Relaxed surfaces of RbLi2BO3 (Pnma)

Miller indices refer to the conventional cell with roughly a = 8.1 Å, b = 6.5 Å, c = 6.5 Å. A slab's termination, or an adsorbate's site, needn't be the most stable one. Unless it was free, the lattice is the bulk crystal's, which may come from another functional.

A (011) slab (12 B, 24 Li, 36 O and 12 Rb atoms), relaxed in r2SCAN+rVV10:
84
Lattice="8.0334 0 0 0 9.1047 0 0 0 28.7736" pbc="T T F"
Li 3.544 1.933 8.427
Rb 7.816 3.342 8.353
Li 0.473 6.485 8.427
Rb 4.234 7.895 8.353
O 4.369 3.533 8.793
O 7.681 8.085 8.793
O 2.007 1.252 9.127
O 5.309 1.371 9.073
O 2.01 5.804 9.127
O 6.741 5.924 9.073
B 5.218 2.688 9.491
B 6.832 7.24 9.491
Li 6.803 0.384 9.764
Li 2.912 4.203 9.759
Li 5.247 4.936 9.764
Li 1.105 8.756 9.759
B 1.446 1.825 10.25
B 2.571 6.377 10.25
O 5.937 3.204 10.546
O 6.114 7.756 10.546
O 0.313 1.218 10.811
O 3.703 5.771 10.811
O 1.961 2.937 10.871
O 2.056 7.49 10.871
Rb 3.968 0.555 11.475
Rb 0.048 5.107 11.475
Li 6.933 2.175 11.732
Li 5.117 6.727 11.732
Li 1.123 2.136 12.496
Li 2.893 6.688 12.496
Rb 4.055 3.734 12.762
Rb 7.995 8.287 12.762
O 7.738 3.169 13.335
O 4.312 7.721 13.335
O 6.194 1.364 13.368
O 5.856 5.917 13.368
O 2.135 1.081 13.67
O 1.882 5.634 13.67
B 6.687 2.498 13.971
B 5.364 7.051 13.971
Li 5.132 0.181 14.358
Li 1.116 3.967 14.415
Li 6.918 4.734 14.358
Li 2.901 8.52 14.415
B 2.67 1.65 14.802
B 1.347 6.203 14.802
O 6.152 3.067 15.104
O 5.899 7.62 15.104
O 3.722 0.98 15.439
O 2.177 2.785 15.406
O 0.295 5.532 15.439
O 1.839 7.337 15.406
Rb 0.038 0.414 16.012
Rb 3.979 4.967 16.012
Li 5.14 2.013 16.277
Li 6.91 6.565 16.277
Li 2.916 1.974 17.042
Li 1.1 6.526 17.042
Rb 7.985 3.594 17.298
Rb 4.065 8.146 17.298
O 5.978 1.211 17.903
O 6.072 5.764 17.903
O 4.33 2.93 17.962
O 7.72 7.483 17.962
O 1.92 0.945 18.228
O 2.097 5.497 18.228
B 5.462 2.324 18.523
B 6.588 6.876 18.523
Li 2.786 3.765 19.01
Li 5.122 4.498 19.014
Li 1.231 8.317 19.01
Li 6.928 9.05 19.014
B 1.201 1.461 19.283
B 2.815 6.013 19.283
O 6.024 2.897 19.647
O 6.026 7.449 19.647
O 1.292 2.778 19.7
O 2.725 7.33 19.7
O 0.353 0.616 19.981
O 3.664 5.168 19.981
Li 7.561 2.216 20.346
Li 4.489 6.768 20.346
Rb 3.799 0.806 20.421
Rb 0.217 5.359 20.421

A (010) slab (8 B, 16 Li, 24 O and 8 Rb atoms), relaxed in r2SCAN+rVV10:
56
Lattice="6.5089 0 0 0 8.0334 0 0 0 28.1185" pbc="T T F"
Li 4.311 0.66 8.091
Li 5.452 4.677 8.091
O 4.661 2.526 8.237
O 5.102 6.543 8.237
Rb 0.753 0.112 9.218
Rb 2.502 4.129 9.218
B 5.427 2.702 9.364
O 6.381 3.721 9.391
B 4.336 6.719 9.364
O 3.382 7.737 9.391
O 5.301 1.925 10.5
O 4.462 5.942 10.5
Li 3.61 1.126 10.625
Li 6.153 5.143 10.625
Li 0.352 2.901 11.144
Li 2.903 6.918 11.144
O 1.963 1.943 11.232
O 1.291 5.96 11.232
B 2.265 1.366 12.449
B 0.99 5.383 12.449
O 3.172 0.302 12.468
Rb 3.866 3.972 12.471
O 0.083 4.318 12.468
Rb 5.897 7.988 12.471
O 1.808 1.844 13.656
O 1.446 5.86 13.656
Li 0.281 2.915 13.798
Li 2.974 6.932 13.798
Li 3.535 1.101 14.321
Li 6.228 5.118 14.321
O 5.063 2.173 14.463
O 4.701 6.19 14.463
Rb 0.612 0.045 15.648
Rb 2.643 4.062 15.648
B 5.519 2.651 15.67
O 6.426 3.715 15.65
B 4.244 6.667 15.67
O 3.337 7.732 15.65
O 5.217 2.074 16.886
O 4.546 6.09 16.886
Li 3.606 1.115 16.975
Li 6.157 5.132 16.975
Li 0.356 2.89 17.494
Li 2.899 6.907 17.494
O 2.047 2.092 17.618
O 1.208 6.108 17.618
O 3.127 0.296 18.728
O 0.128 4.313 18.728
B 2.173 1.314 18.755
B 1.082 5.331 18.755
Rb 4.007 3.904 18.901
Rb 5.756 7.921 18.901
O 1.407 1.491 19.882
O 1.848 5.507 19.882
Li 1.057 3.356 20.027
Li 2.198 7.373 20.027

A (210) slab (12 B, 24 Li, 36 O and 12 Rb atoms), relaxed in r2SCAN+rVV10:
84
Lattice="6.5089 0 0 0 15.0549 0 0 0 25.413" pbc="T T F"
O 5.121 3.1 8.228
Li 3.504 4.006 8.238
O 4.642 10.627 8.228
Li 6.259 11.534 8.238
Li 6.316 0.2 8.49
Rb 5.998 5.82 8.473
Li 3.448 7.727 8.49
Rb 3.766 13.347 8.473
O 3.224 5.758 8.762
O 0.031 13.285 8.762
B 4.474 2.234 9.058
B 5.289 9.761 9.058
O 4.775 0.9 9.235
O 4.988 8.428 9.235
O 1.447 0.03 9.406
O 1.807 7.558 9.406
B 2.259 6.28 9.634
B 0.995 13.807 9.634
O 3.384 2.752 9.814
O 6.379 10.28 9.814
Li 2.99 0.821 10.109
Li 0.265 8.348 10.109
Rb 0.676 2.955 10.244
Rb 2.579 10.482 10.244
Li 3.598 4.616 10.424
Li 6.166 12.144 10.424
O 1.868 5.52 10.712
O 1.387 13.047 10.712
O 5.119 5.14 11.378
O 4.644 12.667 11.378
Li 0.327 6.072 11.646
Li 2.927 13.6 11.646
Rb 5.91 0.224 11.834
Li 3.596 2.38 11.771
Rb 3.854 7.751 11.834
Li 6.167 9.908 11.771
O 3.179 0.424 12.065
O 0.075 7.952 12.065
B 5.524 4.361 12.438
B 4.24 11.888 12.438
O 5.153 3.044 12.604
O 4.61 10.571 12.604
O 1.899 2.289 12.809
O 1.356 9.816 12.809
B 2.269 0.972 12.975
B 0.985 8.499 12.975
O 6.433 4.908 13.348
O 3.33 12.436 13.348
Li 0.342 2.952 13.642
Rb 2.655 5.109 13.579
Li 2.913 10.48 13.642
Rb 0.599 12.636 13.579
Li 6.182 6.788 13.767
Li 3.582 14.315 13.767
O 1.864 0.193 14.035
O 1.39 7.72 14.035
O 4.641 7.34 14.701
O 5.122 14.868 14.701
Li 0.343 0.716 14.989
Li 2.911 8.244 14.989
Rb 3.93 2.378 15.169
Rb 5.833 9.905 15.169
Li 6.244 4.512 15.304
Li 3.519 12.039 15.304
O 0.13 2.58 15.599
O 3.125 10.108 15.599
B 4.25 6.58 15.779
B 5.514 14.108 15.779
O 4.702 5.302 16.007
O 5.062 12.83 16.007
O 1.521 4.432 16.178
O 1.733 11.96 16.178
B 1.22 3.099 16.355
B 2.035 10.626 16.355
O 3.285 7.102 16.651
O 6.478 14.63 16.651
Li 3.061 5.133 16.923
Rb 0.511 7.04 16.939
Li 0.193 12.66 16.923
Rb 2.743 14.568 16.939
Li 0.25 1.326 17.175
O 1.867 2.233 17.185
Li 3.005 8.854 17.175
O 1.388 9.761 17.185

A (111) slab (12 B, 24 Li, 36 O and 12 Rb atoms), relaxed in r2SCAN+rVV10:
84
Lattice="9.1047 0 0 4.4514 9.2331 0 0 0 28.1896" pbc="T T F"
Li 7.291 1.503 8.72
Rb 1.32 1.899 8.742
O 7.64 9.031 8.664
O 12.612 9.12 8.668
Li 4.943 7.909 8.883
O 3.399 6.806 9.232
B 11.884 8.068 9.197
Li 4.946 0.273 9.263
O 5.668 1.991 9.395
Li 2.665 5.165 9.378
Rb 8.501 6.406 9.388
O 10.686 8.205 9.862
B 7.177 8.935 9.934
O 7.768 2.845 10.114
O 3.093 3.659 10.331
O 6.159 8.051 10.275
B 6.449 2.512 10.413
Li 4.208 2.184 10.584
O 10.349 5.043 10.85
Rb 5.358 5.441 10.842
O 3.286 0.468 10.963
Li 11.399 6.744 10.967
B 1.94 3.841 11.059
Li 8.779 3.691 11.466
Rb 8.591 0.432 11.551
O 5.898 2.625 11.675
O 1.409 2.889 11.885
Li 6.926 8.186 12.032
Li 2.365 1.33 12.378
O 8.021 6.731 12.444
O 3.372 6.941 12.483
Li 9.616 5.639 12.611
Rb 9.831 9.102 12.677
O 8.027 4.455 13.127
B 7.409 5.71 13.132
Li 6.945 2.857 13.207
O 5.837 9.043 13.388
Rb 3.985 3.951 13.491
Li 5.039 7.264 13.552
B 11.913 6.825 13.732
O 6.262 5.867 13.881
O 10.804 6.06 14.009
O 3.156 1.189 14.181
O 7.698 1.382 14.308
B 2.047 0.424 14.457
Li 13.372 9.218 14.638
Rb 9.975 3.298 14.699
O 12.574 7.439 14.802
Li 7.015 4.392 14.983
B 6.55 1.539 15.058
O 5.932 2.794 15.063
Rb 8.58 7.38 15.513
Li 4.343 1.61 15.579
O 1.483 0.308 15.707
O 5.939 0.518 15.746
Li 11.595 5.919 15.811
Li 11.486 8.296 16.157
O 3.446 4.36 16.304
O 8.061 4.624 16.515
Rb 5.369 6.817 16.639
Li 5.18 3.558 16.724
B 2.915 3.408 17.131
Li 2.56 0.505 17.223
O 10.673 6.781 17.227
Rb 8.602 1.808 17.347
O 3.611 2.206 17.34
Li 9.752 5.065 17.605
B 7.511 4.737 17.777
O 1.762 3.59 17.859
O 12.252 8.431 17.914
O 6.192 4.404 18.076
B 11.234 7.547 18.255
O 7.725 8.277 18.328
Rb 5.459 0.843 18.802
Li 2.191 2.084 18.811
O 8.292 5.258 18.794
Li 9.014 6.976 18.927
O 1.456 0.443 18.958
B 6.527 8.415 18.993
Li 4.363 8.573 19.307
Rb 3.535 5.35 19.447
Li 6.669 5.746 19.47
O 5.799 7.362 19.521
O 10.771 7.451 19.526
